Relaxed point defects in Zr2InN (P63/mmc)

Each is one defect in a periodic cell, named by the atoms that it adds and removes. Nearby atoms may have rearranged, and its site needn't be the most stable one. Unless it was free, the lattice is the bulk crystal's, which may come from another functional.

One interstitial C atom (CIn18N18Zr36), relaxed in r2SCAN with the lattice free:
73
Lattice="4.9388 8.5543 0 4.9388 -8.5543 0 0 0 -14.9577" pbc="T T T"
Zr 4.94 -4.747 -13.734
Zr 3.3 -1.905 -13.734
Zr 6.581 -1.905 -13.734
Zr 1.606 0.925 -13.684
Zr 4.94 0.948 -13.728
Zr 8.275 0.925 -13.684
Zr 3.293 3.801 -13.728
Zr 6.587 3.801 -13.728
Zr 4.94 6.701 -13.684
C 0.002 -0.001 -12.451
In 4.94 -6.57 -11.177
In 3.285 -3.809 -11.243
In 6.596 -3.809 -11.243
In 1.721 -0.994 -11.177
In 8.16 -0.994 -11.177
In 4.94 -0.941 -11.243
In 3.327 1.919 -11.219
In 6.554 1.919 -11.219
In 4.94 4.713 -11.219
Zr 4.94 -4.745 -8.739
Zr 3.301 -1.906 -8.739
Zr 6.579 -1.906 -8.739
Zr 4.94 0.949 -8.737
Zr 1.657 0.955 -8.705
Zr 8.224 0.955 -8.705
Zr 3.294 3.801 -8.737
Zr 6.587 3.801 -8.737
Zr 4.94 6.642 -8.705
N 3.292 -5.696 -7.479
N 1.654 -2.859 -7.479
N 4.94 -2.853 -7.475
N 0.002 -0.001 -7.478
N 3.302 -0.004 -7.479
N 6.578 -0.004 -7.479
N 1.65 2.859 -7.479
N 4.94 2.85 -7.46
N 3.288 5.696 -7.479
Zr 4.94 -6.653 -6.232
Zr 3.292 -3.804 -6.233
Zr 6.589 -3.804 -6.233
Zr 1.649 -0.952 -6.232
Zr 8.232 -0.952 -6.232
Zr 4.94 -0.949 -6.233
Zr 3.29 1.898 -6.224
Zr 6.591 1.898 -6.224
Zr 4.94 4.756 -6.224
In 4.94 -4.74 -3.763
In 3.306 -1.909 -3.763
In 6.575 -1.909 -3.763
In 1.648 0.949 -3.745
In 8.233 0.949 -3.745
In 4.94 0.955 -3.742
In 3.299 3.798 -3.742
In 6.581 3.798 -3.742
In 4.94 6.652 -3.745
Zr 4.94 -6.629 -1.271
Zr 3.303 -3.798 -1.285
Zr 6.578 -3.798 -1.285
Zr 1.67 -0.965 -1.271
Zr 4.94 -0.962 -1.285
Zr 8.211 -0.965 -1.271
Zr 3.297 1.902 -1.254
Zr 6.583 1.902 -1.254
Zr 4.94 4.747 -1.254
N 0.002 -0.001 -0.216
N 3.295 -5.698 -0.028
N 6.586 -5.698 -0.028
N 1.653 -2.855 -0.028
N 4.94 -2.853 -0.009
N 8.227 -2.855 -0.028
N 3.299 -0.005 -0.028
N 6.582 -0.005 -0.028
N 4.94 2.85 -0.002
